Relaxed surfaces of Pd9InSb2Au2Hg2 (Cmmm)

Miller indices refer to the conventional cell with roughly a = 4.1 Å, b = 33.7 Å, c = 4.1 Å. A slab's termination, or an adsorbate's site, needn't be the most stable one. Unless it was free, the lattice is the bulk crystal's, which may come from another functional.

A (010) slab (2 Au, 2 Hg, 1 In, 9 Pd and 2 Sb atoms), relaxed in r2SCAN:
16
Lattice="4.0779 0 0 0 4.1482 0 0 0 29.0336" pbc="T T F"
Hg 2.039 2.074 7.136
Au 0 0 7.303
Pd 2.039 0 9.23
Pd 0 2.074 9.259
Sb 0 0 10.903
Pd 2.039 0 12.587
Pd 0 2.074 12.574
Pd 0 0 14.517
In 2.039 2.074 14.517
Pd 2.039 0 16.447
Pd 0 2.074 16.46
Sb 0 0 18.131
Pd 2.039 0 19.803
Pd 0 2.074 19.775
Au 0 0 21.731
Hg 2.039 2.074 21.898
